Relaxed structures: I41/amd Mg2NF(001) on F-43m GaSb(100)

2 cells of Mg2NF(001) on 2 of GaSb(100), with [1-10] along [001]; the film is strained by +4.0% and +4.0% in the plane and −3.3% along its normal. The learned potential PET-MAD placed the film on the substrate, for up to three pairs of terminations. DFT then relaxed up to 6 Å on each side of the interface, with the rest of the substrate held and the rest of the film rigid, and the same atoms of each slab alone.

The interface (16 F, 16 Ga, 32 Mg, 16 N and 16 Sb atoms), relaxed in r2SCAN+rVV10:
96
Lattice="4.3202 4.3202 0 -4.3202 4.3202 0 0 0 56" pbc="T T F"
Ga -4.312 4.32 7.094
Sb -1.821 4.32 7.209
Sb 1.836 4.323 7.213
Ga -2.161 2.16 8.819
Ga 2.159 2.159 8.816
Sb 0 2.151 10.39
Sb -0.001 6.491 10.39
Ga 0 0 11.909
Ga 0 4.32 11.909
Sb -2.16 4.32 13.436
Sb 2.16 4.32 13.436
Ga -2.16 2.16 14.964
Ga 2.16 2.16 14.964
Sb 0 2.16 16.491
Sb 0 6.48 16.491
Ga 0 0 18.019
Ga 0 4.32 18.019
Sb -2.16 4.32 19.546
Sb 2.16 4.32 19.546
Ga -2.16 2.16 21.074
Ga 2.16 2.16 21.074
Sb 0 2.16 22.601
Sb 0 6.48 22.601
Ga 0 0 24.128
Ga 0 4.32 24.128
Sb -2.154 4.322 25.648
Sb 2.154 4.322 25.648
Ga -2.16 2.163 27.172
Ga 2.16 2.163 27.172
Sb 0 1.929 28.713
Sb 0 6.72 28.711
Ga 0.003 4.326 29.776
Mg 0.003 2.007 31.564
Mg 0.003 6.647 31.562
N 0.003 4.327 31.742
N 0.003 0.007 32.034
F -2.157 2.167 32.026
F 2.163 2.167 32.026
Mg -2.221 4.327 32.212
Mg 2.228 4.328 32.212
Mg 0.003 4.328 33.987
Mg 0.003 0.007 34.063
F 0.003 2.175 34.317
N -2.114 4.328 34.302
N 2.12 4.328 34.302
F 0.003 6.48 34.32
Mg -2.157 2.168 34.594
Mg 2.163 2.167 34.594
Mg -2.158 4.328 36.383
Mg 2.162 4.328 36.383
F 0.005 0.008 36.705
N -2.158 2.168 36.707
N 2.163 2.167 36.707
F 0.005 4.328 36.705
Mg 0.002 2.167 37.03
Mg 0.002 6.488 37.03
Mg -2.158 2.166 38.798
Mg 2.163 2.166 38.798
N 0.002 2.167 39.121
F -2.159 4.327 39.123
F 2.161 4.327 39.123
N 0.002 6.487 39.121
Mg 0.002 0.007 39.445
Mg 0.002 4.327 39.445
Mg 0.002 2.168 41.212
Mg 0.002 6.488 41.212
N 0.002 0.007 41.536
F -2.155 2.168 41.534
F 2.165 2.168 41.534
N 0.002 4.328 41.536
Mg -2.158 4.328 41.859
Mg 2.163 4.328 41.859
Mg 0.003 0.006 43.627
Mg 0.003 4.326 43.627
N -2.158 4.327 43.95
N 2.163 4.327 43.95
F 0.001 2.167 43.952
F 0.001 6.487 43.952
Mg -2.158 2.167 44.274
Mg 2.162 2.167 44.274
Mg -2.161 4.326 46.041
Mg 2.159 4.326 46.041
F 0.003 0.007 46.371
N -2.158 2.167 46.353
N 2.163 2.167 46.353
F 0.003 4.328 46.371
Mg 0.002 2.166 46.673
Mg 0.002 6.486 46.673
Mg -2.158 2.163 48.504
Mg 2.162 2.163 48.504
N 0.001 2.167 48.762
F -2.158 4.322 48.779
F 2.162 4.322 48.779
N 0.001 6.487 48.762
Mg 0.001 0.005 48.943
Mg 0.001 4.325 48.943

The strained slab of I41/amd Mg2NF(001) alone (16 F, 32 Mg and 16 N atoms), relaxed in r2SCAN+rVV10:
64
Lattice="4.3202 4.3202 0 -4.3202 4.3202 0 0 0 30.24" pbc="T T F"
Mg 0.002 2.172 6.523
Mg 0.003 6.493 6.523
N 0.003 0.012 6.671
F -2.157 2.172 6.726
F 2.163 2.172 6.726
N 0.003 4.333 6.671
Mg -2.157 4.332 6.939
Mg 2.163 4.333 6.939
Mg 0.003 0.013 8.76
Mg 0.003 4.333 8.76
F 0.003 2.173 8.987
F 0.003 6.493 8.987
N -2.157 4.333 9.08
N 2.163 4.333 9.08
Mg -2.157 2.173 9.382
Mg 2.163 2.173 9.382
Mg -2.157 4.333 11.165
Mg 2.163 4.333 11.165
F 0.006 0.013 11.487
N -2.157 2.173 11.488
N 2.164 2.173 11.488
F 0.006 4.333 11.487
Mg 0.004 2.173 11.812
Mg 0.004 6.493 11.812
Mg -2.156 2.172 13.58
Mg 2.164 2.172 13.58
N 0.003 2.173 13.903
F -2.158 4.332 13.905
F 2.162 4.332 13.905
N 0.003 6.493 13.903
Mg 0.003 0.012 14.227
Mg 0.003 4.333 14.227
Mg 0.003 2.173 15.994
Mg 0.003 6.493 15.994
N 0.004 0.013 16.317
F -2.154 2.173 16.316
F 2.166 2.173 16.316
N 0.003 4.333 16.317
Mg -2.156 4.333 16.641
Mg 2.164 4.333 16.641
Mg 0.004 0.012 18.409
Mg 0.004 4.332 18.409
F 0.002 2.172 18.734
N -2.157 4.333 18.731
N 2.164 4.333 18.731
F 0.002 6.493 18.734
Mg -2.157 2.172 19.056
Mg 2.163 2.172 19.056
Mg -2.16 4.332 20.823
Mg 2.16 4.332 20.823
N -2.156 2.172 21.135
N 2.164 2.172 21.135
F 0.004 0.013 21.153
F 0.004 4.333 21.153
Mg 0.004 2.171 21.455
Mg 0.003 6.491 21.455
Mg -2.157 2.169 23.286
Mg 2.163 2.169 23.286
N 0.002 2.172 23.544
N 0.002 6.493 23.544
F -2.157 4.328 23.561
F 2.163 4.328 23.561
Mg 0.002 0.011 23.725
Mg 0.002 4.331 23.725

The interface (16 F, 16 Ga, 32 Mg, 16 N and 16 Sb atoms), relaxed in r2SCAN+rVV10:
96
Lattice="4.3202 4.3202 0 -4.3202 4.3202 0 0 0 57.6" pbc="T T F"
Sb 2.071 4.321 6.952
Ga 2.164 2.728 8.937
Ga 2.168 5.904 8.94
Sb 0.003 2.159 10.361
Sb 0.004 6.491 10.357
Ga -4.298 4.324 11.912
Ga -0.023 4.326 11.901
Sb -2.16 4.32 13.441
Sb 2.16 4.32 13.441
Ga -2.16 2.16 14.968
Ga 2.16 2.16 14.968
Sb 0 2.16 16.496
Sb 0 6.48 16.496
Ga 0 0 18.023
Ga 0 4.32 18.023
Sb -2.16 4.32 19.551
Sb 2.16 4.32 19.551
Ga -2.16 2.16 21.078
Ga 2.16 2.16 21.078
Sb 0 2.16 22.605
Sb 0 6.48 22.605
Ga 0 0 24.133
Ga 0 4.32 24.133
Sb -2.16 4.32 25.66
Sb 2.16 4.32 25.66
Ga -2.142 2.165 27.174
Ga -2.153 6.479 27.204
Sb 0.03 6.357 28.738
Sb -0.005 2.113 28.757
Ga -4.159 4.208 30.218
Ga 0.205 4.221 30.378
Sb -2.062 5.149 31.488
Mg 0.391 4.42 33.205
Mg 0.112 0.143 33.402
N -1.913 4.443 33.56
N 2.394 4.51 33.694
F 0.237 6.686 33.746
F 0.238 2.336 33.834
Mg -1.934 2.289 33.918
Mg -1.909 6.718 33.931
Mg -1.9 4.504 35.72
Mg 2.377 4.511 35.76
F -4.067 4.506 35.919
N -1.925 2.369 36.024
N -1.91 6.642 36.022
F 0.235 4.5 36.056
Mg 0.241 2.344 36.297
Mg 0.244 6.663 36.315
Mg -1.916 2.343 38.1
Mg -1.916 6.663 38.1
N 0.244 2.343 38.424
F -1.916 4.505 38.423
F 2.405 4.505 38.423
N 0.244 6.663 38.424
Mg -4.076 4.503 38.748
Mg 0.244 4.503 38.748
Mg 0.243 2.343 40.516
Mg 0.243 6.663 40.516
F -1.917 2.341 40.841
N -4.077 4.503 40.838
N 0.244 4.503 40.838
F -1.917 6.662 40.841
Mg -1.917 4.503 41.163
Mg 2.404 4.503 41.163
Mg -4.076 4.503 42.929
Mg 0.244 4.503 42.929
F 0.244 2.345 43.252
N -1.916 4.503 43.253
N 2.404 4.503 43.253
F 0.244 6.665 43.252
Mg -1.916 2.343 43.577
Mg -1.916 6.663 43.577
Mg -1.917 4.503 45.345
Mg 2.403 4.503 45.345
N -1.916 2.343 45.667
F -4.077 4.502 45.67
F 0.243 4.502 45.67
N -1.916 6.663 45.667
Mg 0.244 2.343 45.992
Mg 0.244 6.663 45.992
Mg -1.917 2.34 47.758
Mg -1.917 6.66 47.758
N 0.243 2.343 48.071
F -1.916 4.504 48.089
F 2.404 4.504 48.089
N 0.243 6.663 48.071
Mg -4.078 4.503 48.391
Mg 0.242 4.503 48.391
Mg 0.24 2.342 50.222
Mg 0.24 6.662 50.222
F -1.921 2.342 50.497
N -4.077 4.502 50.48
N 0.244 4.502 50.48
F -1.921 6.662 50.497
Mg -1.918 4.502 50.661
Mg 2.402 4.502 50.661
